Relaxed structures: R-3m KNdS2(10-14) on I-42d CuInSe2(110)

4 cells of KNdS2(10-14) on 3 of CuInSe2(110), with [1-210] along [1-10]; the film is strained by −0.3% and −1.9% in the plane and +0.8% along its normal. The learned potential PET-MAD placed the film on the substrate, for up to three pairs of terminations. DFT then relaxed up to 6 Å on each side of the interface, with the rest of the substrate held and the rest of the film rigid, and the same atoms of each slab alone.

The interface (33 Cu, 33 In, 24 K, 24 Nd, 48 S and 66 Se atoms), relaxed in r2SCAN+rVV10:
228
Lattice="4.7131 6.689 0 -16.5965 6.689 0 0 0 53.76" pbc="T T F"
Se -14.044 7.616 7.312
Se -6.941 7.616 7.312
Se 0.162 7.616 7.312
Se -9.491 4.078 7.479
Se -2.388 4.078 7.479
Se -11.881 10.767 7.479
Cu -4.436 3.074 8.2
In -16.115 6.515 8.183
In -9.012 6.515 8.183
In -1.908 6.515 8.183
Cu -13.929 9.763 8.2
Cu -6.826 9.763 8.2
Cu -13.288 6.815 9.421
Cu -6.184 6.815 9.421
Cu 0.919 6.815 9.421
Se -5.91 4.343 9.524
Se 1.193 4.343 9.524
Se -8.3 11.032 9.524
In -1.187 3.265 9.626
In -10.681 9.954 9.626
In -3.577 9.954 9.626
Se -1.371 0.689 9.756
Se -10.864 7.378 9.756
Se -3.761 7.378 9.756
Se -14.312 7.451 11.525
Se -7.209 7.451 11.525
Se -0.105 7.451 11.525
In -4.744 3.377 11.648
In 2.359 3.377 11.648
Cu -9.502 6.684 11.631
Cu -2.399 6.684 11.631
Cu 4.705 6.684 11.631
In -7.134 10.066 11.648
Se -9.405 4.273 11.782
Se -2.302 4.273 11.782
Se -11.795 10.962 11.782
Se -1.115 0.937 13.573
Se -10.609 7.626 13.573
Se -3.506 7.626 13.573
Cu -8.298 3.344 13.696
Cu -1.195 3.345 13.696
In -13.045 6.689 13.696
In -5.942 6.689 13.696
In 1.161 6.689 13.696
Cu -10.688 10.034 13.696
Se -6.005 4.08 13.82
Se 1.099 4.08 13.82
Se -8.395 10.769 13.82
Se -9.556 4.08 15.618
Se -2.453 4.08 15.618
Se -11.946 10.769 15.618
In 0 0 15.742
Cu -4.747 3.345 15.742
Cu 2.357 3.344 15.742
In -9.493 6.689 15.742
In -2.39 6.689 15.742
Cu -7.137 10.034 15.742
Se -14.16 7.626 15.865
Se -7.057 7.626 15.865
Se 0.046 7.626 15.865
Se -5.862 4.282 17.664
Se 1.241 4.282 17.664
Se -8.252 10.971 17.664
In -8.298 3.344 17.788
In -1.195 3.345 17.788
Cu -13.045 6.689 17.788
Cu -5.942 6.689 17.788
Cu 1.161 6.689 17.788
In -10.688 10.034 17.788
Se -1.258 0.735 17.911
Se -10.751 7.424 17.911
Se -3.648 7.424 17.911
Se -14.303 7.424 19.71
Se -7.2 7.424 19.71
Se -0.096 7.424 19.71
Cu 0 0 19.833
In -4.747 3.345 19.833
In 2.357 3.344 19.833
Cu -9.493 6.689 19.833
Cu -2.39 6.689 19.833
In -7.137 10.034 19.833
Se -9.414 4.282 19.957
Se -2.311 4.282 19.957
Se -11.804 10.971 19.957
Se -1.115 0.937 21.755
Se -10.609 7.626 21.755
Se -3.506 7.626 21.755
Cu -8.298 3.344 21.879
Cu -1.195 3.345 21.879
In -13.045 6.689 21.879
In -5.942 6.689 21.879
In 1.161 6.689 21.879
Cu -10.688 10.034 21.879
Se -6.005 4.08 22.003
Se 1.099 4.08 22.003
Se -8.395 10.769 22.003
Se -2.453 4.048 23.747
Se -9.671 4.157 23.715
In -2.344 6.627 23.846
Se -11.913 10.747 23.849
Cu -4.708 3.303 23.855
In -16.584 6.688 23.935
Cu -14.214 9.979 23.924
In -9.591 6.757 24.018
Se 0.044 7.621 24.007
Se -7.157 7.717 23.967
Se -14.118 7.566 24.122
Cu -7.26 10.152 24.108
In -8.165 3.31 25.619
Cu -5.97 6.599 25.651
Se -5.787 4.248 25.761
Se 1.155 4.329 25.752
In -1.251 3.337 25.948
Se -3.72 7.443 25.878
Se -1.367 0.743 26.039
Cu 1.034 6.717 26.003
In -10.674 9.999 26.04
Cu -13.018 6.747 26.161
Se -8.206 10.959 26.209
Se -10.699 7.418 26.303
Cu -2.11 6.669 27.367
Cu -16.366 6.618 27.548
Se -9.15 4.049 27.912
Se -6.714 7.077 27.866
In -4.811 3.311 28.034
In 2.168 3.445 27.954
Se -2.44 4.415 27.965
Se -0.044 7.456 27.965
Se -14.316 7.549 28.101
In -6.778 9.611 28.082
Se -11.946 11.032 28.116
Cu -8.551 6.101 28.885
S 1.029 4.285 30.08
K -11.978 6.048 30.324
S -5.592 3.927 30.577
K -9.67 9.216 30.723
S -6.561 9.629 30.682
Nd -8.417 3.4 30.837
Nd -6.061 6.77 30.809
S -1.499 1.055 30.863
Nd -15.37 8.227 30.922
K -2.226 4.124 30.986
K 0.043 7.396 30.987
Nd -12.942 11.71 30.99
S -8.829 6.189 31.062
S -3.287 7.306 31.062
S -12.629 8.902 31.224
S -10.202 12.182 31.211
S -8.27 3.352 33.685
S -5.952 6.644 33.693
S -15.406 8.358 33.778
S -13.068 11.686 33.799
Nd -3.198 7.242 33.888
K -6.759 9.761 33.901
K -1.907 1.337 33.963
Nd -5.519 3.882 33.985
K 0.437 4.68 34.009
K -9.102 6.393 34.038
Nd -12.616 8.867 33.958
Nd -10.246 12.227 33.982
S -2.749 4.422 34.109
S -0.389 7.776 34.112
S -12.197 6.074 34.171
S -9.834 9.427 34.16
S -5.531 3.916 36.804
S -3.174 7.26 36.804
S -12.651 8.932 36.804
S -10.294 12.277 36.804
K 0.836 1.887 36.985
K -8.64 3.559 36.985
Nd -2.725 4.397 36.986
K 3.193 5.231 36.985
Nd -12.201 6.069 36.986
K -6.284 6.904 36.985
Nd -0.368 7.741 36.986
Nd -9.845 9.414 36.986
S -2.275 1.529 37.169
S 0.082 4.874 37.169
S -9.395 6.546 37.169
S -7.038 9.89 37.169
S -2.729 4.444 39.842
S -12.206 6.116 39.842
S -0.373 7.789 39.842
S -9.849 9.461 39.842
Nd -2.28 1.581 40.023
K -5.838 4.088 40.023
Nd 0.077 4.925 40.023
Nd -9.4 6.598 40.023
K -3.482 7.432 40.023
K -12.958 9.104 40.023
Nd -7.043 9.942 40.023
K -10.602 12.449 40.023
S 0.527 2.058 40.207
S -8.95 3.73 40.207
S 2.883 5.402 40.207
S -6.593 7.074 40.207
S -2.224 1.523 42.951
S 0.133 4.868 42.951
S -9.344 6.54 42.951
S -6.987 9.885 42.951
Nd 0.572 2.057 43.133
Nd -8.904 3.729 43.133
K -2.962 4.55 43.115
Nd 2.929 5.402 43.133
K -12.439 6.222 43.115
Nd -6.548 7.074 43.133
K -0.605 7.895 43.115
K -10.082 9.567 43.115
S -6.07 4.234 43.243
S -3.713 7.579 43.243
S -13.19 9.251 43.243
S -10.833 12.595 43.243
S 0.692 1.967 46.016
S -8.784 3.639 46.016
S 3.049 5.312 46.016
S -6.428 6.984 46.016
Nd -5.942 4.144 46.062
Nd -3.585 7.488 46.062
Nd -13.062 9.161 46.062
Nd -10.705 12.505 46.062
K -2.471 1.695 46.251
S -3.241 4.742 46.323
K -0.115 5.039 46.251
S -12.717 6.414 46.323
K -9.591 6.712 46.251
S -0.884 8.086 46.323
S -10.361 9.758 46.323
K -7.235 10.056 46.251

The strained slab of R-3m KNdS2(10-14) alone (24 K, 24 Nd and 48 S atoms), relaxed in r2SCAN+rVV10:
96
Lattice="4.7131 6.689 0 -16.5965 6.689 0 0 0 28.8" pbc="T T F"
S -1.578 1.099 6.673
K -2.39 4.174 6.677
S 0.779 4.443 6.672
K -11.867 5.846 6.677
S -8.698 6.115 6.673
K -0.034 7.518 6.677
K -9.51 9.191 6.679
S -6.341 9.46 6.672
Nd 1.098 1.716 7.005
Nd -8.379 3.388 7.005
S -5.568 3.91 6.982
Nd 3.454 5.06 7.005
Nd -6.022 6.733 7.005
S -3.211 7.255 6.982
S -12.687 8.927 6.982
S -10.331 12.271 6.982
S -5.894 6.642 9.74
S -15.371 8.314 9.739
S -3.538 9.986 9.74
S -13.015 11.659 9.739
K -1.924 1.339 9.847
Nd -5.441 3.82 9.828
K 0.432 4.684 9.844
K -9.044 6.356 9.847
Nd -3.084 7.164 9.828
Nd -12.561 8.837 9.828
K -6.687 9.7 9.846
Nd -10.204 12.181 9.828
S -2.679 4.376 10.01
S -12.156 6.048 10.01
S -0.322 7.721 10.01
S -9.799 9.393 10.01
S -5.447 3.853 12.698
S -3.091 7.197 12.698
S -12.567 8.87 12.698
S -10.211 12.214 12.698
K 0.92 1.824 12.88
K -8.557 3.496 12.88
Nd -2.641 4.334 12.88
K 3.277 5.168 12.88
Nd -12.118 6.006 12.88
K -6.2 6.841 12.88
Nd -0.285 7.678 12.88
Nd -9.761 9.351 12.88
S -2.192 1.466 13.064
S 0.165 4.811 13.064
S -9.312 6.483 13.064
S -6.955 9.827 13.064
S -2.646 4.381 15.736
S -12.122 6.053 15.736
S -0.289 7.726 15.736
S -9.766 9.398 15.736
Nd -2.196 1.518 15.918
K -5.755 4.024 15.917
Nd 0.16 4.862 15.918
Nd -9.316 6.535 15.918
K -3.398 7.369 15.917
K -12.875 9.041 15.917
Nd -6.96 9.879 15.918
K -10.518 12.386 15.917
S 0.61 1.995 16.101
S -8.866 3.667 16.101
S 2.967 5.339 16.101
S -6.51 7.011 16.101
S -2.141 1.46 18.846
S 0.216 4.805 18.846
S -9.261 6.477 18.846
S -6.904 9.822 18.846
Nd 0.656 1.994 19.027
Nd -8.821 3.666 19.027
K -2.879 4.487 19.009
Nd 3.012 5.339 19.027
K -12.355 6.159 19.009
Nd -6.464 7.011 19.027
K -0.522 7.832 19.009
K -9.999 9.504 19.009
S -5.986 4.171 19.138
S -3.63 7.516 19.138
S -13.107 9.188 19.138
S -10.75 12.532 19.138
S 0.776 1.904 21.91
S -8.701 3.576 21.91
S 3.132 5.249 21.91
S -6.344 6.921 21.91
Nd -5.858 4.081 21.957
Nd -3.502 7.425 21.957
Nd -12.978 9.098 21.957
Nd -10.621 12.442 21.957
K -2.388 1.632 22.146
K -0.031 4.976 22.146
K -9.508 6.649 22.146
K -7.151 9.993 22.146
S -3.158 4.679 22.218
S -12.634 6.351 22.218
S -0.801 8.023 22.218
S -10.277 9.695 22.218
